Relaxed structures from a DFT study of SiI3OH adsorbed on Mo/Si-terminated tetragonal MoSi2(110)

They can include metastable forms and reference structures, such as a clean host or a free molecule. Learned potentials proposed many of the starting structures, and made any amorphous part.

A slab (HI3Mo28OSi57), relaxed in rev-vdW-DF2 with the first 42 atoms held:
90
Lattice="12.0174 0 0 -6.0044 10.4182 0 0 0 25" pbc="T T F"
Si 10.746 0.245 6
Mo 8.155 0.744 6
Si 5.564 1.243 6
Si 3.021 1.733 6
Mo 0.43 2.232 6
Si 9.857 2.732 6
Si 7.314 3.222 6
Mo 4.723 3.721 6
Si 2.132 4.22 6
Si -0.411 4.71 6
Mo -3.002 5.209 6
Si 6.424 5.708 6
Si 3.881 6.198 6
Mo 1.29 6.697 6
Si -1.301 7.197 6
Si -3.844 7.686 6
Mo 5.583 8.186 6
Si 2.992 8.685 6
Si 0.449 9.175 6
Mo -2.142 9.674 6
Si -4.733 10.173 6
Mo 0 0 8.274
Si 9.426 0.499 8.274
Si 6.884 0.989 8.274
Mo 4.293 1.488 8.274
Si 1.702 1.988 8.274
Si -0.841 2.477 8.274
Mo 8.585 2.977 8.274
Si 5.994 3.476 8.274
Si 3.451 3.966 8.274
Mo 0.86 4.465 8.274
Si -1.731 4.964 8.274
Si 7.744 5.454 8.274
Mo 5.153 5.953 8.274
Si 2.562 6.452 8.274
Si 0.019 6.942 8.274
Mo -2.572 7.441 8.274
Si 6.854 7.941 8.274
Si 4.312 8.431 8.274
Mo 1.721 8.93 8.274
Si -0.871 9.429 8.274
Si -3.413 9.919 8.274
Mo 8.156 0.754 10.522
Mo 0.429 2.235 10.509
Mo 9.015 5.196 10.523
Mo 1.284 6.697 10.508
Mo 5.578 8.18 10.518
Mo -2.143 9.682 10.52
Si 10.744 0.246 10.559
Si 5.561 1.254 10.581
Si 3.015 1.734 10.573
Si 9.86 2.73 10.57
Si 7.306 3.223 10.614
Mo 4.718 3.722 10.551
Si 2.131 4.221 10.563
Si -0.411 4.709 10.568
Si 6.421 5.699 10.582
Si 3.874 6.2 10.57
Si -1.301 7.197 10.558
Si -3.846 7.684 10.554
Si 2.99 8.684 10.565
Si 0.446 9.178 10.559
Si -4.731 10.174 10.563
Mo 0.867 4.472 12.722
Mo -2.578 7.435 12.703
Mo 1.713 8.937 12.712
Mo 6.008 10.414 12.708
Si 9.407 0.466 12.809
Si 6.899 0.988 12.797
Mo 4.277 1.457 12.773
Si 1.657 1.987 12.813
Si -0.806 2.478 12.816
Mo 8.62 2.969 12.783
Si 3.48 3.961 12.809
Si -1.734 4.991 12.81
Si 7.764 5.456 12.797
Mo 5.148 5.987 12.767
Si 2.527 6.469 12.804
Si 0.038 6.941 12.819
Si 6.848 7.971 12.806
Si 4.331 8.456 12.811
Si -0.894 9.391 12.807
Si -3.401 9.888 12.81
Si 5.98 3.476 13.134
I 4.304 1.348 15.607
I 8.72 2.931 15.634
I 5.206 6.067 15.6
Si 6.025 3.505 15.703
O 5.976 3.606 17.372
H 6.23 2.808 17.868

A slab (HI3Mo28OSi57), relaxed in rev-vdW-DF2 with the first 42 atoms held:
90
Lattice="12.0174 0 0 -6.0044 10.4182 0 0 0 25" pbc="T T F"
Si 10.746 0.245 6
Mo 8.155 0.744 6
Si 5.564 1.243 6
Si 3.021 1.733 6
Mo 0.43 2.232 6
Si 9.857 2.732 6
Si 7.314 3.222 6
Mo 4.723 3.721 6
Si 2.132 4.22 6
Si -0.411 4.71 6
Mo -3.002 5.209 6
Si 6.424 5.708 6
Si 3.881 6.198 6
Mo 1.29 6.697 6
Si -1.301 7.197 6
Si -3.844 7.686 6
Mo 5.583 8.186 6
Si 2.992 8.685 6
Si 0.449 9.175 6
Mo -2.142 9.674 6
Si -4.733 10.173 6
Mo 0 0 8.274
Si 9.426 0.499 8.274
Si 6.884 0.989 8.274
Mo 4.293 1.488 8.274
Si 1.702 1.988 8.274
Si -0.841 2.477 8.274
Mo 8.585 2.977 8.274
Si 5.994 3.476 8.274
Si 3.451 3.966 8.274
Mo 0.86 4.465 8.274
Si -1.731 4.964 8.274
Si 7.744 5.454 8.274
Mo 5.153 5.953 8.274
Si 2.562 6.452 8.274
Si 0.019 6.942 8.274
Mo -2.572 7.441 8.274
Si 6.854 7.941 8.274
Si 4.312 8.431 8.274
Mo 1.721 8.93 8.274
Si -0.871 9.429 8.274
Si -3.413 9.919 8.274
Mo 8.155 0.746 10.512
Mo 4.721 3.707 10.526
Mo 9.008 5.208 10.507
Mo 1.288 6.693 10.519
Mo 5.581 8.197 10.526
Mo -2.139 9.683 10.514
Si 10.741 0.243 10.582
Si 5.572 1.242 10.569
Si 3.021 1.733 10.595
Mo 0.432 2.231 10.555
Si 9.851 2.733 10.556
Si 7.31 3.221 10.569
Si 2.134 4.217 10.578
Si -0.417 4.716 10.571
Si 6.421 5.707 10.562
Si 3.879 6.199 10.56
Si -1.302 7.196 10.562
Si -3.849 7.687 10.56
Si 2.994 8.685 10.567
Si 0.448 9.177 10.558
Si -4.745 10.179 10.579
Mo 8.59 2.982 12.718
Mo 5.146 5.945 12.708
Mo -2.579 7.451 12.709
Mo 1.713 8.93 12.707
Si 9.383 0.495 12.827
Si 6.918 0.993 12.827
Mo 4.314 1.479 12.776
Si -0.848 2.502 12.776
Si 5.978 3.495 12.827
Si 3.473 3.977 12.815
Mo 0.848 4.503 12.765
Si -1.772 4.983 12.805
Si 7.76 5.449 12.821
Si 2.546 6.484 12.822
Si 0.035 6.974 12.812
Si 6.828 7.911 12.819
Si 4.332 8.412 12.832
Si -0.884 9.397 12.805
Si -3.379 9.903 12.761
Mo 6.009 10.394 12.795
Si 1.708 2.016 12.992
O 0.324 0.248 15.02
Si 1.368 1.589 15.425
I 4.15 1.281 15.605
I 0.681 4.324 15.576
H 5.945 10.145 15.75
I 1.012 1.232 17.948

A slab (HI3Mo28OSi57), relaxed in rev-vdW-DF2 with the first 42 atoms held:
90
Lattice="12.0174 0 0 -6.0044 10.4182 0 0 0 25" pbc="T T F"
Si 10.746 0.245 6
Mo 8.155 0.744 6
Si 5.564 1.243 6
Si 3.021 1.733 6
Mo 0.43 2.232 6
Si 9.857 2.732 6
Si 7.314 3.222 6
Mo 4.723 3.721 6
Si 2.132 4.22 6
Si -0.411 4.71 6
Mo -3.002 5.209 6
Si 6.424 5.708 6
Si 3.881 6.198 6
Mo 1.29 6.697 6
Si -1.301 7.197 6
Si -3.844 7.686 6
Mo 5.583 8.186 6
Si 2.992 8.685 6
Si 0.449 9.175 6
Mo -2.142 9.674 6
Si -4.733 10.173 6
Mo 0 0 8.274
Si 9.426 0.499 8.274
Si 6.884 0.989 8.274
Mo 4.293 1.488 8.274
Si 1.702 1.988 8.274
Si -0.841 2.477 8.274
Mo 8.585 2.977 8.274
Si 5.994 3.476 8.274
Si 3.451 3.966 8.274
Mo 0.86 4.465 8.274
Si -1.731 4.964 8.274
Si 7.744 5.454 8.274
Mo 5.153 5.953 8.274
Si 2.562 6.452 8.274
Si 0.019 6.942 8.274
Mo -2.572 7.441 8.274
Si 6.854 7.941 8.274
Si 4.312 8.431 8.274
Mo 1.721 8.93 8.274
Si -0.871 9.429 8.274
Si -3.413 9.919 8.274
Mo 8.16 0.747 10.509
Mo 0.428 2.249 10.522
Mo -2.999 5.206 10.512
Mo 1.285 6.685 10.521
Mo 5.584 8.177 10.518
Mo -2.136 9.677 10.519
Si 10.745 0.246 10.557
Si 5.575 1.241 10.569
Si 3.029 1.737 10.575
Si 9.856 2.733 10.571
Si 7.314 3.222 10.568
Mo 4.726 3.72 10.555
Si 2.131 4.22 10.618
Si -0.416 4.712 10.573
Si 6.435 5.706 10.571
Si 3.889 6.191 10.573
Si -1.299 7.195 10.562
Si -3.846 7.684 10.565
Si 2.993 8.687 10.556
Si 0.45 9.177 10.565
Si -4.732 10.172 10.551
Mo 0.003 0.003 12.7
Mo 8.58 2.974 12.726
Mo -2.569 7.442 12.71
Mo 1.724 8.927 12.71
Si 9.403 0.505 12.821
Si 6.91 0.981 12.81
Mo 4.29 1.456 12.765
Si 1.684 1.957 12.771
Si -0.831 2.458 12.821
Si 5.968 3.481 12.832
Mo 0.849 4.468 12.798
Si -1.759 4.963 12.824
Si 7.779 5.454 12.818
Mo 5.159 5.984 12.77
Si 2.556 6.482 12.766
Si 0.038 6.965 12.819
Si 6.838 7.971 12.818
Si 4.332 8.473 12.802
Si -0.892 9.399 12.819
Si -3.407 9.879 12.804
Si 3.481 3.962 13.032
O 1.212 4.403 15.043
Si 2.875 4.083 15.45
I 3.908 1.459 15.568
I 4.778 6.152 15.572
H 0.566 4.523 15.767
I 2.421 4.167 17.973
